Relaxed surfaces of MnFe3Co4 (Im-3m)

Miller indices refer to the conventional cell with roughly a = 5.7 Å. A slab's termination, or an adsorbate's site, needn't be the most stable one. Unless it was free, the lattice is the bulk crystal's, which may come from another functional.

A (110) slab with Co10FeMn beyond the crystal's formula (18 Co, 7 Fe and 3 Mn atoms, net moment 63.2 μB), relaxed in r2SCAN:
28
Lattice="4.9256 0 0 -1.6419 4.6439 0 0 0 26.3451" pbc="T T F"
Co 0.808 1.142 7.146
Co 2.476 3.502 7.146
Co 3.279 1.165 7.261
Co 0.005 3.479 7.261
Fe 0 0 9.124
Mn 1.642 2.322 9.121
Co 2.463 0 9.165
Co -0.821 2.322 9.165
Co 0.822 1.162 11.16
Fe 3.285 1.16 11.169
Fe -0.001 3.484 11.169
Co 2.462 3.481 11.16
Mn 0 0 13.173
Co 2.463 0 13.173
Co -0.821 2.322 13.173
Fe 1.642 2.322 13.173
Co 0.822 1.162 15.185
Fe 3.285 1.16 15.176
Fe -0.001 3.484 15.176
Co 2.462 3.481 15.185
Fe 0 0 17.221
Co 2.463 0 17.18
Co -0.821 2.322 17.18
Mn 1.642 2.322 17.224
Co 3.279 1.165 19.084
Co 0.005 3.479 19.084
Co 0.808 1.142 19.199
Co 2.476 3.502 19.199

A (110) slab with Co14FeMn beyond the crystal's formula (34 Co, 16 Fe and 6 Mn atoms, net moment 128.2 μB), relaxed in r2SCAN:
56
Lattice="4.9256 0 0 -1.6419 9.2877 0 0 0 26.3451" pbc="T T F"
Co 2.444 3.524 7.148
Co -0.825 8.123 7.149
Co 4.122 1.145 7.151
Fe 1.648 1.164 7.183
Co 0.831 5.787 7.151
Co -0.003 3.469 7.257
Co 3.288 5.808 7.264
Co 1.637 8.132 7.257
Mn 3.287 2.328 9.121
Fe 1.64 4.645 9.127
Mn 0.003 6.966 9.127
Fe 3.28 9.281 9.123
Co 2.458 0.009 9.151
Co 0.827 2.314 9.15
Co -0.82 4.646 9.169
Co 2.465 6.964 9.169
Fe 1.641 1.16 11.165
Co 4.104 1.163 11.156
Fe 0.004 3.482 11.169
Co 2.465 3.481 11.159
Co 0.82 5.806 11.162
Fe 3.283 5.804 11.171
Co -0.821 8.127 11.159
Fe 1.641 8.129 11.17
Mn 0 0 13.173
Co 2.463 0 13.173
Co 0.822 2.32 13.172
Fe 3.285 2.321 13.171
Co -0.821 4.644 13.173
Mn 1.642 4.644 13.173
Fe -0.001 6.967 13.174
Co 2.461 6.967 13.173
Fe 1.643 1.158 15.175
Co 4.104 1.161 15.186
Fe 0.001 3.483 15.174
Co 2.464 3.481 15.183
Co 0.819 5.807 15.186
Fe 3.28 5.805 15.176
Co -0.82 8.125 15.189
Fe 1.643 8.128 15.18
Fe 0.003 0.007 17.222
Co 0.819 2.324 17.176
Mn 3.281 2.322 17.218
Fe 1.643 4.643 17.218
Co 4.104 4.642 17.176
Mn -0.004 6.96 17.224
Co 2.457 6.973 17.195
Co 0.826 9.279 17.194
Co 1.646 1.155 19.088
Co -0.004 3.48 19.082
Co 3.287 5.818 19.089
Co 4.108 1.165 19.196
Co 2.452 3.501 19.194
Co 0.84 5.764 19.197
Co -0.838 8.143 19.194
Fe 1.636 8.124 19.162

A (110) slab with Co8Fe2Mn2 beyond the crystal's formula (16 Co, 8 Fe and 4 Mn atoms, net moment 65.3 μB), relaxed in r2SCAN:
28
Lattice="4.9256 0 0 -1.6419 4.6439 0 0 0 26.3451" pbc="T T F"
Mn 1.642 2.322 7.071
Co 2.463 0 7.216
Co -0.821 2.322 7.216
Co 0 0 7.283
Fe 3.282 1.162 9.143
Fe 0.002 3.482 9.143
Co 0.833 1.178 9.163
Co 2.451 3.466 9.163
Mn 0 0 11.162
Co 2.463 0 11.171
Co -0.821 2.322 11.171
Fe 1.642 2.322 11.167
Co 0.821 1.161 13.173
Fe 3.284 1.161 13.173
Fe 0 3.483 13.173
Co 2.463 3.483 13.173
Fe 0 0 15.178
Co 2.463 0 15.174
Co -0.821 2.322 15.174
Mn 1.642 2.322 15.183
Co 0.809 1.144 17.182
Fe 3.285 1.16 17.202
Fe -0.002 3.484 17.202
Co 2.475 3.5 17.182
Co 2.463 0 19.129
Co -0.821 2.322 19.129
Co 1.642 2.322 19.062
Mn 0 0 19.274

A (110) slab with Co6Fe2 beyond the crystal's formula (30 Co, 20 Fe and 6 Mn atoms, net moment 132.1 μB), relaxed in r2SCAN:
56
Lattice="4.9256 0 0 -1.6419 9.2877 0 0 0 26.3451" pbc="T T F"
Mn 0 6.965 7.052
Fe 4.912 0.01 7.187
Co 2.453 0.087 7.214
Co 0.821 2.322 7.218
Co 3.284 2.322 7.248
Fe 1.657 4.634 7.187
Co 4.116 4.555 7.215
Co 2.463 6.966 7.202
Co 0.823 5.807 9.136
Fe 3.297 5.807 9.126
Co -0.823 8.124 9.136
Fe 1.629 8.125 9.126
Fe 1.636 1.162 9.164
Co 4.097 1.167 9.153
Fe 0.007 3.481 9.164
Co 2.472 3.476 9.153
Co 2.465 -0.001 11.166
Co 0.822 2.321 11.175
Fe 3.285 2.321 11.176
Mn 1.64 4.65 11.161
Co 4.103 4.645 11.165
Fe 0 6.967 11.156
Co 2.462 6.967 11.157
Mn -1.64 9.282 11.161
Fe 1.644 1.156 13.178
Co 4.108 1.158 13.176
Fe 0 3.483 13.173
Co 2.463 3.483 13.173
Co 0.818 5.808 13.17
Fe 3.281 5.81 13.167
Co -0.821 8.127 13.173
Fe 1.642 8.127 13.173
Fe 0 -0.001 15.189
Co 2.464 -0.001 15.188
Co 0.823 2.321 15.18
Mn 3.286 2.316 15.185
Fe 1.641 4.645 15.169
Co 4.103 4.645 15.17
Mn -0.002 6.972 15.184
Co 2.461 6.967 15.179
Fe 1.628 1.159 17.219
Co 4.102 1.158 17.209
Fe -0.007 3.485 17.181
Co 2.454 3.49 17.192
Co 0.828 5.798 17.193
Fe 3.289 5.804 17.182
Co -0.819 8.129 17.209
Fe 1.655 8.129 17.219
Co 2.463 0 19.143
Co 0.81 2.41 19.131
Co -0.821 4.644 19.127
Co 1.641 4.644 19.097
Co 2.473 6.878 19.131
Fe 3.268 2.332 19.158
Fe 0.014 6.956 19.158
Mn 0 0 19.293

A (110) slab with Co6Mn2 beyond the crystal's formula (30 Co, 18 Fe and 8 Mn atoms, net moment 132.7 μB), relaxed in r2SCAN:
56
Lattice="4.9256 0 0 -1.6419 9.2877 0 0 0 26.3451" pbc="T T F"
Mn 3.267 2.329 7.077
Mn 0.015 6.962 7.077
Fe 0 0.001 7.212
Co 2.463 0.001 7.211
Co 0.808 2.355 7.212
Co -0.821 4.645 7.211
Co 2.475 6.934 7.212
Co 1.642 4.644 7.284
Fe 1.644 1.168 9.137
Fe -0.009 3.482 9.148
Fe 3.292 5.807 9.148
Fe 1.64 8.12 9.137
Co 4.097 1.169 9.153
Co 2.471 3.467 9.166
Co 0.812 5.821 9.165
Co -0.813 8.12 9.152
Mn 0 0 11.157
Co 2.463 0 11.165
Co 0.82 2.322 11.169
Fe 3.284 2.321 11.166
Co -0.821 4.645 11.173
Mn 1.641 4.645 11.164
Fe -0.001 6.968 11.167
Co 2.463 6.967 11.169
Fe 1.643 1.16 13.17
Co 4.105 1.159 13.171
Fe 0 3.483 13.173
Co 2.463 3.483 13.173
Co 0.82 5.807 13.174
Fe 3.283 5.806 13.175
Co -0.821 8.127 13.173
Fe 1.642 8.127 13.173
Co 2.462 -0.001 15.176
Co 0.821 2.321 15.172
Mn 3.284 2.321 15.181
Co -0.82 4.644 15.177
Fe 1.641 4.645 15.179
Mn 0 6.966 15.189
Co 2.462 6.966 15.18
Fe -1.641 9.286 15.179
Co 4.113 1.144 17.18
Fe 1.633 1.159 17.197
Fe 0.009 3.484 17.197
Co 2.454 3.499 17.179
Co 0.829 5.797 17.193
Fe 3.282 5.797 17.208
Co -0.829 8.134 17.193
Fe 1.644 8.133 17.208
Co 2.451 0.032 19.133
Co 0.821 2.321 19.134
Co 3.284 2.321 19.061
Co -0.808 4.611 19.133
Fe 0 6.965 19.133
Co 2.463 6.965 19.134
Mn 4.91 0.004 19.268
Mn 1.658 4.637 19.268

A (110) slab with Co8Fe4 beyond the crystal's formula (16 Co, 10 Fe and 2 Mn atoms, net moment 65 μB), relaxed in r2SCAN:
28
Lattice="4.9256 0 0 -1.6419 4.6439 0 0 0 26.3451" pbc="T T F"
Fe 0 0 7.164
Co 2.463 0 7.208
Co -0.821 2.322 7.208
Co 1.642 2.322 7.222
Co 0.824 1.165 9.132
Fe 3.282 1.162 9.144
Fe 0.002 3.482 9.144
Co 2.46 3.479 9.132
Mn 0 0 11.161
Co 2.463 0 11.162
Co -0.821 2.322 11.162
Fe 1.642 2.322 11.167
Co 0.821 1.161 13.173
Fe 3.284 1.161 13.173
Fe 0 3.483 13.173
Co 2.463 3.483 13.173
Fe 0 0 15.178
Co 2.463 0 15.183
Co -0.821 2.322 15.183
Mn 1.642 2.322 15.184
Co 0.818 1.157 17.213
Fe 3.285 1.16 17.202
Fe -0.002 3.484 17.202
Co 2.466 3.487 17.213
Co 0 0 19.123
Co 2.463 0 19.137
Co -0.821 2.322 19.137
Fe 1.642 2.322 19.181

A (110) slab with Co6FeMn5 beyond the crystal's formula (14 Co, 7 Fe and 7 Mn atoms, net moment 69 μB), relaxed in r2SCAN:
28
Lattice="4.9256 0 0 -1.6419 4.6439 0 0 0 26.3451" pbc="T T F"
Co 0.799 1.13 7.129
Co 2.485 3.514 7.129
Mn 3.265 1.174 7.167
Mn 0.019 3.47 7.167
Fe 0 0 9.124
Mn 1.642 2.322 9.122
Co 2.463 0 9.207
Co -0.821 2.322 9.207
Co 0.822 1.163 11.168
Fe 3.285 1.16 11.169
Fe -0.001 3.484 11.169
Co 2.461 3.481 11.168
Mn 0 0 13.173
Co 2.463 0 13.173
Co -0.821 2.322 13.173
Fe 1.642 2.322 13.173
Co 0.822 1.163 15.177
Fe 3.285 1.16 15.177
Fe -0.001 3.484 15.177
Co 2.461 3.481 15.177
Co 2.463 0 17.139
Co -0.821 2.322 17.139
Fe 0 0 17.222
Mn 1.642 2.322 17.223
Co 0.799 1.13 19.216
Mn 3.265 1.174 19.178
Mn 0.019 3.47 19.178
Co 2.485 3.514 19.216

A (110) slab with Co6Fe2Mn4 beyond the crystal's formula (14 Co, 8 Fe and 6 Mn atoms, net moment 68.7 μB), relaxed in r2SCAN:
28
Lattice="4.9256 0 0 -1.6419 4.6439 0 0 0 26.3451" pbc="T T F"
Mn 0 0 7.141
Mn 1.642 2.322 7.138
Co 2.463 0 7.186
Co -0.821 2.322 7.186
Fe 3.29 1.156 9.135
Fe -0.006 3.487 9.135
Co 0.83 1.174 9.181
Co 2.454 3.47 9.181
Mn 0 0 11.165
Co 2.463 0 11.171
Co -0.821 2.322 11.171
Fe 1.642 2.322 11.164
Co 0.821 1.161 13.173
Fe 3.284 1.161 13.173
Fe 0 3.483 13.173
Co 2.463 3.483 13.173
Fe 0 0 15.181
Co 2.463 0 15.175
Co -0.821 2.322 15.175
Mn 1.642 2.322 15.18
Co 0.812 1.148 17.164
Fe 3.277 1.166 17.21
Fe 0.006 3.478 17.21
Co 2.472 3.496 17.164
Mn 0 0 19.207
Co 2.463 0 19.16
Co -0.821 2.322 19.16
Mn 1.642 2.322 19.204

A (110) slab with Co8FeMn7 beyond the crystal's formula (28 Co, 16 Fe and 12 Mn atoms, net moment 136.8 μB), relaxed in r2SCAN:
56
Lattice="4.9256 0 0 -1.6419 9.2877 0 0 0 26.3451" pbc="T T F"
Mn -0.019 3.438 7.134
Co 2.401 3.437 7.136
Co 0.846 5.768 7.111
Mn 1.621 8.143 7.133
Co -0.805 8.224 7.131
Co 4.11 1.136 7.168
Mn 3.304 5.814 7.154
Fe 1.65 1.173 7.264
Mn 3.291 2.33 9.142
Fe 1.639 4.641 9.109
Mn 0.005 6.967 9.107
Fe 3.273 9.279 9.14
Co 2.458 0.008 9.202
Co 0.826 2.314 9.203
Co -0.817 4.642 9.19
Co 2.462 6.968 9.188
Fe 1.639 1.161 11.177
Co 4.102 1.163 11.171
Fe 0 3.488 11.17
Co 2.461 3.483 11.167
Co 0.82 5.806 11.159
Fe 3.283 5.803 11.156
Co -0.817 8.123 11.164
Fe 1.645 8.123 11.168
Mn 0 0 13.173
Co 2.463 0 13.173
Co 0.818 2.324 13.177
Fe 3.282 2.325 13.177
Co -0.821 4.644 13.173
Mn 1.642 4.644 13.173
Fe 0.002 6.963 13.169
Co 2.466 6.964 13.168
Fe 1.639 1.165 15.177
Co 4.1 1.165 15.182
Fe 0.001 3.485 15.189
Co 2.463 3.482 15.186
Co 0.823 5.805 15.178
Fe 3.284 5.799 15.175
Co -0.819 8.124 15.174
Fe 1.644 8.127 15.168
Co 2.458 6.973 17.142
Co 0.826 9.279 17.143
Fe 0.011 0.009 17.205
Co 0.822 2.32 17.157
Mn 3.279 2.321 17.238
Fe 1.645 4.647 17.236
Co 4.1 4.646 17.155
Mn -0.007 6.958 17.203
Fe 1.634 8.115 19.081
Mn 1.663 1.145 19.212
Co 4.089 1.064 19.214
Mn -0.021 3.474 19.192
Co 2.437 3.52 19.234
Mn 3.303 5.849 19.211
Co 0.883 5.85 19.209
Co -0.826 8.152 19.177

A (110) slab with Co4Mn4 beyond the crystal's formula (28 Co, 18 Fe and 10 Mn atoms, net moment 136.7 μB), relaxed in r2SCAN:
56
Lattice="4.9256 0 0 -1.6419 9.2877 0 0 0 26.3451" pbc="T T F"
Mn 3.285 2.294 7.111
Mn 1.642 4.644 7.128
Mn -0.001 6.994 7.111
Fe 0 0 7.249
Co 2.463 0 7.214
Co 0.786 2.257 7.186
Co -0.821 4.644 7.162
Co 2.498 7.031 7.186
Fe 0.002 3.486 9.122
Fe 3.281 5.802 9.123
Fe 1.646 1.166 9.155
Co 4.099 1.169 9.177
Co 2.474 3.468 9.162
Co 0.81 5.819 9.162
Co -0.815 8.12 9.177
Fe 1.637 8.122 9.155
Co 2.462 0.001 11.174
Mn 4.925 0.001 11.172
Co 0.818 2.323 11.168
Fe 3.282 2.327 11.167
Co -0.82 4.643 11.162
Mn 1.643 4.643 11.154
Fe 0.001 6.961 11.167
Co 2.466 6.965 11.167
Fe 1.64 1.164 13.176
Co 4.102 1.164 13.177
Fe 0 3.483 13.173
Co 2.463 3.483 13.173
Co 0.824 5.802 13.168
Fe 3.286 5.801 13.169
Co -0.821 8.127 13.173
Fe 1.642 8.127 13.173
Co 2.46 0.001 15.178
Fe 4.924 0.005 15.179
Co 0.82 2.323 15.183
Mn 3.283 2.323 15.192
Co -0.818 4.642 15.177
Fe 1.643 4.639 15.178
Mn 0.001 6.965 15.173
Co 2.464 6.965 15.171
Co 4.116 1.146 17.183
Fe 1.644 1.164 17.222
Fe -0.002 3.48 17.223
Co 2.452 3.498 17.184
Co 0.827 5.797 17.168
Fe 3.28 5.8 17.19
Co -0.826 8.134 17.168
Fe 1.646 8.131 17.19
Fe 0 6.966 19.096
Co 2.463 6.966 19.131
Co 0.821 2.322 19.183
Mn 3.284 2.322 19.217
Co -0.786 4.708 19.159
Mn 1.641 4.671 19.234
Co 0.786 9.223 19.159
Mn 3.285 9.26 19.235

A (110) slab with Co4Mn4 beyond the crystal's formula (28 Co, 18 Fe and 10 Mn atoms, net moment 135.2 μB), relaxed in r2SCAN:
56
Lattice="4.9256 0 0 -1.6419 9.2877 0 0 0 26.3451" pbc="T T F"
Co 2.396 3.44 7.133
Mn -0.021 3.451 7.112
Co 0.887 5.847 7.133
Mn 3.305 5.837 7.112
Co 4.095 1.086 7.16
Fe 1.651 1.162 7.238
Fe 1.633 8.126 7.238
Co -0.811 8.202 7.16
Mn 3.29 2.328 9.128
Fe 1.642 4.644 9.098
Mn -0.006 6.959 9.128
Fe 0 0 9.154
Co 2.463 0 9.19
Co 0.826 2.311 9.187
Co -0.821 4.644 9.179
Co 2.457 6.977 9.187
Fe 1.639 1.164 11.175
Co 4.1 1.165 11.167
Fe 0 3.49 11.16
Co 2.46 3.482 11.161
Co 0.823 5.805 11.161
Fe 3.284 5.798 11.16
Co -0.816 8.123 11.167
Fe 1.645 8.123 11.175
Mn 0 0 13.173
Co 2.463 0 13.173
Co 0.816 2.325 13.173
Fe 3.281 2.328 13.173
Co -0.821 4.644 13.173
Mn 1.642 4.644 13.173
Fe 0.003 6.96 13.173
Co 2.467 6.963 13.173
Fe 1.639 1.164 15.17
Co 4.1 1.165 15.178
Fe 0 3.49 15.186
Co 2.46 3.482 15.184
Co 0.823 5.805 15.184
Fe 3.284 5.798 15.186
Co -0.816 8.123 15.178
Fe 1.645 8.123 15.17
Fe 0 0 17.191
Co 2.463 0 17.155
Co 0.826 2.311 17.158
Mn 3.29 2.328 17.217
Co -0.821 4.644 17.166
Fe 1.642 4.644 17.247
Mn -0.006 6.959 17.217
Co 2.457 6.977 17.158
Fe 1.651 1.162 19.107
Fe 1.633 8.126 19.107
Co 4.095 1.086 19.185
Co 2.396 3.44 19.212
Mn -0.021 3.451 19.233
Co 0.887 5.847 19.212
Mn 3.305 5.837 19.233
Co -0.811 8.202 19.185

A (110) slab with Co2FeMn beyond the crystal's formula (14 Co, 10 Fe and 4 Mn atoms, net moment 67 μB), relaxed in r2SCAN:
28
Lattice="4.9256 0 0 -1.6419 4.6439 0 0 0 26.3451" pbc="T T F"
Mn 1.642 2.322 7.087
Fe 0 0 7.223
Co 2.463 0 7.215
Co -0.821 2.322 7.215
Fe 3.277 1.166 9.146
Fe 0.007 3.478 9.146
Co 0.826 1.169 9.162
Co 2.457 3.475 9.162
Mn 0 0 11.161
Co 2.463 0 11.17
Co -0.821 2.322 11.17
Fe 1.642 2.322 11.168
Co 0.821 1.161 13.173
Fe 3.284 1.161 13.173
Fe 0 3.483 13.173
Co 2.463 3.483 13.173
Fe 0 0 15.177
Co 2.463 0 15.175
Co -0.821 2.322 15.175
Mn 1.642 2.322 15.184
Co 0.816 1.153 17.183
Fe 3.291 1.156 17.199
Fe -0.007 3.488 17.199
Co 2.468 3.49 17.183
Co 2.463 0 19.13
Co -0.821 2.322 19.13
Fe 1.642 2.322 19.122
Mn 0 0 19.258

A (110) slab with Co4Fe4 beyond the crystal's formula (28 Co, 22 Fe and 6 Mn atoms, net moment 133.6 μB), relaxed in r2SCAN:
56
Lattice="4.9256 0 0 -1.6419 9.2877 0 0 0 26.3451" pbc="T T F"
Mn 0.001 6.966 7.06
Fe 4.916 0.012 7.192
Co 2.469 0.057 7.217
Co 0.822 2.323 7.227
Fe 3.285 2.322 7.177
Fe 1.653 4.633 7.192
Co 4.1 4.588 7.217
Co 2.463 6.967 7.207
Co 4.095 1.177 9.147
Co 2.475 3.467 9.147
Co 0.819 5.81 9.144
Fe 3.292 5.809 9.134
Co -0.818 8.123 9.144
Fe 1.635 8.123 9.134
Fe 1.637 1.158 9.16
Fe 0.007 3.486 9.161
Co 2.464 0 11.167
Co 0.822 2.322 11.172
Fe 3.285 2.322 11.172
Mn 1.642 4.648 11.16
Co 4.104 4.644 11.166
Fe 0 6.967 11.159
Co 2.462 6.967 11.161
Mn -1.641 9.284 11.16
Fe 1.643 1.158 13.176
Co 4.106 1.159 13.175
Fe 0 3.483 13.173
Co 2.463 3.483 13.173
Co 0.819 5.807 13.17
Fe 3.282 5.808 13.169
Co -0.821 8.127 13.173
Fe 1.642 8.127 13.173
Fe 0 -0.001 15.186
Co 2.463 -0.001 15.184
Co 0.822 2.322 15.179
Mn 3.284 2.318 15.186
Fe 1.641 4.644 15.173
Co 4.104 4.644 15.173
Mn 0 6.969 15.185
Co 2.461 6.966 15.178
Fe 1.634 1.157 17.211
Co 4.107 1.156 17.201
Fe -0.007 3.48 17.185
Co 2.451 3.499 17.198
Co 0.831 5.789 17.198
Fe 3.289 5.807 17.185
Co -0.824 8.13 17.201
Fe 1.649 8.13 17.211
Co 2.462 -0.001 19.138
Co 0.825 2.378 19.128
Co 4.104 4.643 19.118
Co 2.457 6.909 19.128
Fe 3.272 2.333 19.153
Fe 1.641 4.643 19.168
Fe 0.01 6.954 19.153
Mn 4.925 0 19.285

A (110) slab with Co6Fe6 beyond the crystal's formula (14 Co, 12 Fe and 2 Mn atoms, net moment 66.3 μB), relaxed in r2SCAN:
28
Lattice="4.9256 0 0 -1.6419 4.6439 0 0 0 26.3451" pbc="T T F"
Fe 0 0 7.164
Co 2.463 0 7.221
Co -0.821 2.322 7.221
Fe 1.642 2.322 7.157
Co 0.83 1.174 9.133
Fe 3.289 1.157 9.15
Fe -0.005 3.487 9.15
Co 2.454 3.47 9.133
Mn 0 0 11.16
Co 2.463 0 11.165
Co -0.821 2.322 11.165
Fe 1.642 2.322 11.165
Co 0.821 1.161 13.173
Fe 3.284 1.161 13.173
Fe 0 3.483 13.173
Co 2.463 3.483 13.173
Fe 0 0 15.181
Co 2.463 0 15.18
Co -0.821 2.322 15.18
Mn 1.642 2.322 15.185
Co 0.812 1.148 17.212
Fe 3.278 1.165 17.195
Fe 0.005 3.479 17.195
Co 2.472 3.496 17.212
Co 2.463 0 19.124
Co -0.821 2.322 19.124
Fe 0 0 19.188
Fe 1.642 2.322 19.181

A (110) slab with Co4 beyond the crystal's formula (16 Co, 9 Fe and 3 Mn atoms, net moment 64.9 μB), relaxed in r2SCAN:
28
Lattice="4.9256 0 0 -1.6419 4.6439 0 0 0 26.3451" pbc="T T F"
Co 0.807 1.142 7.156
Fe 3.278 1.165 7.186
Co 2.476 3.502 7.156
Co 0.008 3.477 7.256
Mn 1.635 2.327 9.129
Fe -1.634 4.638 9.131
Co 2.47 0.011 9.159
Co 4.096 2.311 9.159
Co 0.822 1.162 11.161
Fe 3.285 1.16 11.166
Fe -0.001 3.483 11.171
Co 2.462 3.481 11.161
Mn 0 0 13.173
Co 2.463 0 13.173
Co -0.821 2.322 13.173
Fe 1.642 2.322 13.173
Co 0.822 1.163 15.185
Fe 3.284 1.16 15.174
Fe -0.002 3.484 15.179
Co 2.462 3.482 15.185
Fe 4.918 0.006 17.215
Co -0.813 2.332 17.186
Mn 1.649 2.317 17.216
Co 0.814 4.633 17.186
Co 3.276 1.167 19.089
Co 0.808 1.142 19.189
Fe 0.005 3.479 19.159
Co 2.477 3.501 19.189

A (110) slab with Co6Fe2 beyond the crystal's formula (30 Co, 20 Fe and 6 Mn atoms, net moment 131.3 μB), relaxed in r2SCAN:
56
Lattice="4.9256 0 0 -1.6419 9.2877 0 0 0 26.3451" pbc="T T F"
Fe 1.64 1.166 7.186
Co 4.101 1.172 7.159
Co 2.45 3.502 7.16
Co 0.852 5.755 7.162
Fe 3.298 5.811 7.186
Co -0.836 8.149 7.161
Fe 1.631 8.12 7.179
Co -0.009 3.476 7.266
Co 2.458 0.001 9.15
Fe 4.918 0.002 9.13
Mn 3.286 2.327 9.137
Fe 1.639 4.638 9.138
Mn 0.005 6.965 9.127
Co 2.467 6.965 9.15
Co 0.825 2.312 9.167
Co 4.099 4.654 9.167
Fe 1.642 1.158 11.167
Co 4.104 1.162 11.161
Fe 0.001 3.483 11.173
Co 2.464 3.481 11.165
Co 0.819 5.807 11.16
Fe 3.28 5.806 11.166
Co -0.821 8.125 11.157
Fe 1.642 8.128 11.165
Mn 0 0 13.173
Co 2.463 0 13.173
Co 0.822 2.32 13.173
Fe 3.285 2.321 13.175
Co -0.821 4.644 13.173
Mn 1.642 4.644 13.173
Fe -0.001 6.967 13.17
Co 2.461 6.967 13.172
Fe 1.641 1.16 15.181
Co 4.104 1.162 15.188
Fe 0.004 3.482 15.179
Co 2.465 3.481 15.185
Co 0.82 5.807 15.18
Fe 3.282 5.804 15.173
Co -0.82 8.126 15.184
Fe 1.642 8.13 15.178
Co 0.817 2.323 17.195
Mn 3.279 2.323 17.218
Co -0.816 4.633 17.178
Fe 1.644 4.65 17.208
Mn -0.002 6.96 17.209
Co 2.458 6.976 17.178
Fe -1.634 9.286 17.216
Co 0.826 9.287 17.195
Co 3.293 5.811 19.079
Co 4.12 1.139 19.185
Fe 1.652 1.168 19.166
Fe -0.015 3.477 19.159
Co 2.431 3.533 19.183
Co 0.834 5.786 19.185
Co -0.817 8.116 19.187
Fe 1.644 8.121 19.159
